Relaxed structures from a DFT study of the etch step (*O)2(*S)SiF + HCl(g) → (*O)2SiClF + *SH (HCl breaking the Si-S back bond; S in place of one of the site's O neighbours) on α-cristobalite SiO2(101) with 4.9 single silanols per nm²

They can include metastable forms, forms that only their symmetry keeps from distorting, and reference structures, such as a clean host or a free molecule. Many lattices were held, and may come from another functional. Learned potentials proposed many of the starting structures, and made any amorphous part.

A slab (1 Cl, 1 F, 16 H, 62 O, 1 S and 32 Si atoms), relaxed in r2SCAN+rVV10 with the first 40 atoms held:
113
Lattice="12.8567 0 0 -2.0524 12.6918 0 0 0 22.5" pbc="T T F"
H 7.08 2.814 6
H 3.353 5.987 6
H -0.375 9.16 6
H 8.755 12.333 6
H 1.73 0.184 6.474
H 10.859 3.357 6.474
H 7.132 6.53 6.474
H 3.405 9.703 6.474
O 5.86 1.102 7.332
O 2.133 4.275 7.332
O 11.262 7.448 7.332
O 7.535 10.621 7.332
Si 6.589 2.542 7.355
Si 2.862 5.715 7.355
Si -0.866 8.888 7.355
Si 8.264 12.061 7.355
Si 2.254 0.294 7.843
O 9.266 0.518 7.774
Si 11.383 3.467 7.843
O 5.539 3.691 7.774
Si 7.656 6.64 7.843
O 1.812 6.864 7.774
Si 3.929 9.813 7.843
O 10.942 10.037 7.774
O 0 2.816 7.898
O 9.129 5.989 7.898
O 5.402 9.162 7.898
O 1.675 12.335 7.898
Si 5.232 0.017 8.345
O 2.383 1.84 8.29
Si 1.505 3.19 8.345
O 11.512 5.013 8.29
Si 10.634 6.363 8.345
O 7.785 8.186 8.29
Si 6.907 9.536 8.345
O 4.058 11.358 8.29
O 7.806 2.577 8.414
O 4.078 5.75 8.414
O 0.351 8.923 8.414
O 9.48 12.096 8.414
Si 9.105 1.718 8.849
Si 5.376 4.893 8.847
O 10.413 2.665 8.855
O 6.677 5.848 8.862
Si 1.645 8.053 8.858
O 2.948 9.019 8.871
Si 10.77 11.242 8.857
O -0.768 12.18 8.866
O 1.612 3.915 9.776
O 10.745 7.039 9.8
O 5.236 0.562 9.878
O 6.92 10.148 9.852
O 5.194 4.283 10.334
O 1.442 7.392 10.32
O 8.936 1.173 10.369
O 10.452 10.766 10.367
O 0.339 2.129 11.129
Si 0.978 3.609 11.212
O 8.974 5.702 11.18
Si 10.041 6.911 11.232
Si 4.538 0.316 11.315
O 5.401 8.613 11.343
Si 6.316 9.951 11.336
O 1.63 11.631 11.289
O -0.178 4.679 11.544
O 3.617 1.601 11.649
O 9.247 8.26 11.552
O 9.741 3.3 11.731
Si 9.584 1.688 11.765
Si 5.71 4.545 11.846
O 5.517 11.3 11.763
Si 1.861 7.575 11.876
Si 10.982 10.956 11.883
O 11.008 0.977 12.01
O -0.477 10.189 11.974
O 7.208 3.966 12.07
O 3.376 7.089 12.122
Si 8.736 4.481 12.208
O 5.777 6.121 12.161
Si 12.569 1.221 12.312
O 2.143 3.701 12.33
O 1.744 9.113 12.266
O -1.593 12.494 12.287
O 11.154 6.683 12.381
Si 4.914 7.474 12.403
Si 1.042 10.544 12.357
O 5.645 0.215 12.52
O 7.43 9.852 12.49
Si 3.41 2.781 12.742
Si -0.418 5.763 12.722
O 4.729 3.714 12.837
O 0.892 6.694 12.83
Si 8.84 9.167 12.822
O 9.944 10.337 12.955
F 3.599 10.373 13.03
Si 4.526 11.665 12.978
H 7.49 2.051 13.23
S 8.502 1.207 13.499
O -0.082 1.993 13.739
O 9.032 4.936 13.738
O 1.11 11.213 13.844
O 5.099 7.972 13.93
H 9.953 4.859 14.038
H 0.815 1.942 14.108
O 12.041 4.986 14.098
O 2.978 2.129 14.174
H -0.509 4.069 14.179
O 8.616 8.311 14.179
H 9.073 7.472 14.3
H 5.996 8.076 14.265
H 3.388 1.294 14.426
H 1.689 10.769 14.471
Cl 5.003 11.631 14.962
